Relaxed structures: R-3m Y2C(0001) on P63/mmc MoSe2(0001)

7 cells of Y2C(0001) on 9 of MoSe2(0001), with [5-4-10] along [11-20]; the film is strained by +4.0% and +4.0% in the plane and −2.9% along its normal. The learned potential PET-MAD placed the film on the substrate, for up to three pairs of terminations. DFT then relaxed up to 6 Å on each side of the interface, with the rest of the substrate held and the rest of the film rigid, and the same atoms of each slab alone.

The interface (14 C, 36 Mo, 72 Se and 28 Y atoms), relaxed in r2SCAN+rVV10:
150
Lattice="9.9299 0 0 -4.9649 8.5995 0 0 0 48" pbc="T T F"
Se 1.66 0.955 6.971
Se 4.97 0.955 6.971
Se 8.28 0.955 6.971
Se 0.005 3.822 6.971
Se 3.315 3.822 6.971
Se 6.625 3.822 6.971
Se -1.65 6.688 6.971
Se 1.66 6.688 6.971
Se 4.97 6.688 6.971
Mo 0.003 1.91 8.626
Mo 3.313 1.91 8.626
Mo 6.623 1.91 8.626
Mo -1.652 4.777 8.626
Mo 1.658 4.777 8.626
Mo 4.968 4.777 8.626
Mo -3.307 7.643 8.626
Mo 0.003 7.643 8.626
Mo 3.313 7.643 8.626
Se 1.657 0.954 10.275
Se 4.967 0.954 10.275
Se 8.277 0.954 10.275
Se 0.002 3.82 10.275
Se 3.312 3.82 10.275
Se 6.622 3.82 10.275
Se -1.653 6.687 10.275
Se 1.657 6.687 10.275
Se 4.967 6.687 10.275
Se 0 1.911 13.56
Se 3.31 1.911 13.56
Se 6.62 1.911 13.56
Se -1.655 4.777 13.56
Se 1.655 4.777 13.56
Se 4.965 4.777 13.56
Se -3.31 7.644 13.56
Se 0 7.644 13.56
Se 3.31 7.644 13.56
Mo 1.655 0.956 15.219
Mo 4.965 0.956 15.219
Mo 8.275 0.956 15.219
Mo 0 3.822 15.219
Mo 3.31 3.822 15.219
Mo 6.62 3.822 15.219
Mo -1.655 6.689 15.219
Mo 1.655 6.689 15.219
Mo 4.965 6.689 15.219
Se 0 1.911 16.878
Se 3.31 1.911 16.878
Se 6.62 1.911 16.878
Se -1.655 4.777 16.878
Se 1.655 4.777 16.878
Se 4.965 4.777 16.878
Se -3.31 7.644 16.878
Se 0 7.644 16.878
Se 3.31 7.644 16.878
Se 1.655 0.956 20.122
Se 4.965 0.956 20.122
Se 8.275 0.956 20.122
Se 0 3.822 20.122
Se 3.31 3.822 20.122
Se 6.62 3.822 20.122
Se -1.655 6.689 20.122
Se 1.655 6.689 20.122
Se 4.965 6.689 20.122
Mo 0 1.911 21.782
Mo 3.31 1.911 21.782
Mo 6.62 1.911 21.782
Mo -1.655 4.777 21.782
Mo 1.655 4.777 21.782
Mo 4.965 4.777 21.782
Mo -3.31 7.644 21.782
Mo 0 7.644 21.782
Mo 3.31 7.644 21.782
Se 1.655 0.956 23.441
Se 4.965 0.956 23.441
Se 8.275 0.956 23.441
Se 0 3.822 23.441
Se 3.31 3.822 23.441
Se 6.62 3.822 23.441
Se -1.655 6.689 23.441
Se 1.655 6.689 23.441
Se 4.965 6.689 23.441
Se 3.278 1.881 26.619
Se -1.626 4.788 26.604
Se 3.277 7.677 26.625
Se -0.018 1.919 26.749
Se 6.573 1.879 26.729
Se 1.625 4.836 26.728
Se 4.953 4.78 26.664
Se -3.268 7.636 26.732
Se -0.016 7.642 26.745
Mo 3.266 3.732 28.292
Mo 6.717 3.861 28.288
Mo 4.89 6.761 28.297
Mo 8.262 0.873 28.365
Mo 1.71 1.003 28.361
Mo 4.827 0.956 28.379
Mo -0.097 3.877 28.357
Mo -1.611 6.573 28.385
Mo 1.702 6.798 28.387
Se 4.958 4.776 29.845
Se 6.556 1.905 29.994
Se 1.653 4.826 30.004
Se -3.289 7.617 30.016
Se 3.22 1.988 30.088
Se -1.693 4.673 30.113
Se 3.399 7.671 30.111
Se -0.019 1.912 30.195
Se -0.021 7.652 30.197
Y 4.239 1.08 32.605
Y 7.746 2.353 32.596
Y 1.314 3.534 32.59
Y -1.52 6.107 32.589
Y 1.982 7.205 32.581
Y -4.372 8.501 32.588
Y 4.872 4.798 32.677
C 8.407 0.287 33.831
C 2.045 1.507 33.83
C 5.592 2.749 33.832
C -0.794 3.987 33.835
C 2.742 5.194 33.841
C -3.64 6.441 33.838
C -0.089 7.659 33.891
Y 6.314 0.694 35.217
Y -0.093 1.926 35.219
Y 3.443 3.135 35.216
Y 7.023 4.401 35.214
Y 0.6 5.599 35.213
Y 4.138 6.855 35.214
Y -2.228 8.088 35.218
Y 8.367 0.272 38.504
Y 1.984 1.5 38.504
Y 5.53 2.729 38.504
Y -0.853 3.957 38.504
Y 2.693 5.186 38.504
Y -3.69 6.414 38.504
Y -0.144 7.643 38.504
C 6.234 0.681 39.872
C -0.15 1.909 39.872
C 3.397 3.138 39.872
C 6.943 4.366 39.872
C 0.559 5.595 39.872
C 4.106 6.823 39.872
C -2.278 8.052 39.872
Y 4.109 1.09 41.095
Y 7.655 2.319 41.095
Y 1.271 3.547 41.095
Y 4.818 4.776 41.095
Y -1.566 6.004 41.095
Y 1.981 7.233 41.095
Y -4.403 8.461 41.095

The strained slab of R-3m Y2C(0001) alone (14 C and 28 Y atoms), relaxed in r2SCAN+rVV10:
42
Lattice="9.9299 0 0 -4.9649 8.5995 0 0 0 21.6" pbc="T T F"
Y 4.151 1.158 6.612
Y 7.697 2.386 6.612
Y 1.314 3.615 6.612
Y 4.86 4.843 6.612
Y -1.523 6.072 6.612
Y 2.023 7.3 6.612
Y -4.36 8.529 6.612
C 8.414 0.337 7.736
C 2.031 1.565 7.736
C 5.577 2.794 7.736
C -0.806 4.022 7.736
C 2.74 5.251 7.736
C -3.643 6.479 7.736
C -0.097 7.708 7.736
Y 6.274 0.743 9.205
Y -0.11 1.972 9.205
Y 3.437 3.2 9.205
Y 6.983 4.429 9.205
Y 0.6 5.657 9.205
Y 4.146 6.886 9.205
Y -2.238 8.114 9.205
Y 8.363 0.328 12.473
Y 1.98 1.557 12.473
Y 5.526 2.785 12.473
Y -0.857 4.014 12.473
Y 2.689 5.242 12.473
Y -3.695 6.471 12.473
Y -0.148 7.699 12.473
C 6.229 0.737 13.841
C -0.154 1.966 13.841
C 3.392 3.194 13.841
C 6.939 4.423 13.841
C 0.555 5.651 13.841
C 4.102 6.88 13.841
C -2.282 8.108 13.841
Y 4.104 1.147 15.064
Y 7.651 2.375 15.064
Y 1.267 3.603 15.064
Y 4.814 4.832 15.064
Y -1.57 6.061 15.064
Y 1.976 7.289 15.064
Y -4.407 8.518 15.064
